Relaxed structures: Al0.0625Ga0.9375N/In0.25Ga0.75N on GaN(10−10)

Each layer is strained to the substrate's lattice, and an alloy is one quasirandom cell.

A superlattice of the two layers (Al2Ga54In8N64), relaxed in r2SCAN:
128
Lattice="10.362 0 0 0 6.364 0 0 0 22.5573" pbc="T T T"
N 0.641 1.54 0.929
Ga 3.86 1.571 0.911
N 5.827 1.609 0.884
Ga 9.055 1.584 0.868
N 0.683 4.825 0.943
Ga 3.817 4.803 0.946
Ga 9.103 4.783 0.891
N 5.753 4.779 1.068
Al 1.276 0.011 1.844
N 8.405 0.001 1.801
Ga 1.277 3.173 1.813
N 3.224 3.172 1.822
N 8.418 3.186 1.788
N 3.167 0.021 1.865
Ga 6.454 0.027 1.858
Ga 6.456 3.176 1.862
N 0.653 0.003 3.627
Ga 9.06 0.003 3.646
Ga 9.053 3.183 3.644
Ga 3.864 0.007 3.677
N 5.82 0.017 3.687
N 0.639 3.182 3.652
Ga 3.869 3.18 3.663
N 5.825 3.172 3.689
Ga 1.278 1.591 4.579
N 3.229 1.596 4.59
Ga 6.467 1.594 4.604
N 8.423 1.591 4.576
Ga 1.279 4.776 4.573
N 3.233 4.772 4.581
Ga 6.462 4.776 4.583
N 8.419 4.776 4.572
N 0.663 1.623 6.429
Ga 3.863 1.597 6.425
N 5.819 1.596 6.426
Ga 9.068 1.594 6.419
N 0.663 4.741 6.425
Ga 3.864 4.769 6.421
N 5.821 4.77 6.415
Ga 9.066 4.771 6.416
N 3.231 0 7.339
Ga 6.469 0.001 7.319
N 8.429 0 7.343
Al 1.279 3.182 7.31
N 3.179 3.184 7.327
Ga 6.467 3.183 7.334
N 8.415 3.183 7.339
Ga 1.279 6.363 7.334
N 5.828 0.001 9.137
N 0.658 3.18 9.083
Ga 9.06 0 9.197
Ga 3.87 3.181 9.151
N 5.825 3.179 9.166
Ga 9.068 3.18 9.178
N 0.648 6.363 9.181
Ga 3.875 6.363 9.178
Ga 1.286 1.618 10.065
N 3.237 1.603 10.088
Ga 6.467 1.577 10.072
N 8.421 1.596 10.126
Ga 1.284 4.743 10.062
N 3.233 4.759 10.084
Ga 6.47 4.784 10.054
N 8.421 4.765 10.121
N 5.812 4.866 11.847
N 5.82 1.494 11.885
Ga 3.886 1.598 11.924
N 0.626 1.705 11.877
N 0.626 4.653 11.873
Ga 3.884 4.762 11.916
Ga 9.069 1.608 11.975
Ga 9.071 4.747 11.969
N 3.323 6.361 12.787
Ga 1.297 3.181 12.919
N 3.266 3.181 12.944
In 6.453 3.196 12.927
Ga 6.518 6.342 12.857
In 1.233 6.36 12.917
N 8.493 6.358 12.945
N 8.563 3.179 12.996
N 5.997 6.258 14.716
N 0.715 3.186 14.818
In 3.889 6.344 14.804
Ga 3.791 3.195 14.868
Ga 9.144 3.187 14.854
N 5.705 3.29 14.872
Ga 9.063 6.343 14.858
N 0.64 6.352 14.939
Ga 1.261 1.591 15.832
In 6.497 1.608 15.816
N 8.604 1.599 15.833
N 8.45 4.747 15.827
Ga 1.26 4.766 15.843
Ga 6.501 4.753 15.799
N 3.199 1.659 15.882
N 3.173 4.701 15.897
N 5.833 4.691 17.626
N 0.657 1.499 17.666
Ga 3.842 1.601 17.718
Ga 9.108 1.572 17.719
Ga 3.887 4.761 17.691
Ga 9.06 4.783 17.7
N 0.611 4.867 17.655
N 5.759 1.677 17.761
N 3.318 3.197 18.611
In 1.233 3.195 18.745
Ga 6.51 3.18 18.659
N 8.487 3.177 18.69
Ga 1.3 6.356 18.676
N 3.264 6.351 18.707
N 8.556 6.363 18.715
In 6.444 6.356 18.76
N 5.999 3.108 20.52
N 0.708 0.003 20.569
Ga 3.784 0.013 20.632
Ga 9.138 0.009 20.577
In 3.891 3.168 20.619
Ga 9.052 3.168 20.61
N 5.701 0.103 20.71
N 0.629 3.173 20.775
Ga 1.25 1.557 21.632
Ga 6.497 1.594 21.592
N 8.449 1.563 21.555
Ga 1.251 4.802 21.628
N 8.604 4.794 21.565
N 3.165 1.504 21.668
In 6.496 4.792 21.662
N 3.191 4.86 21.663
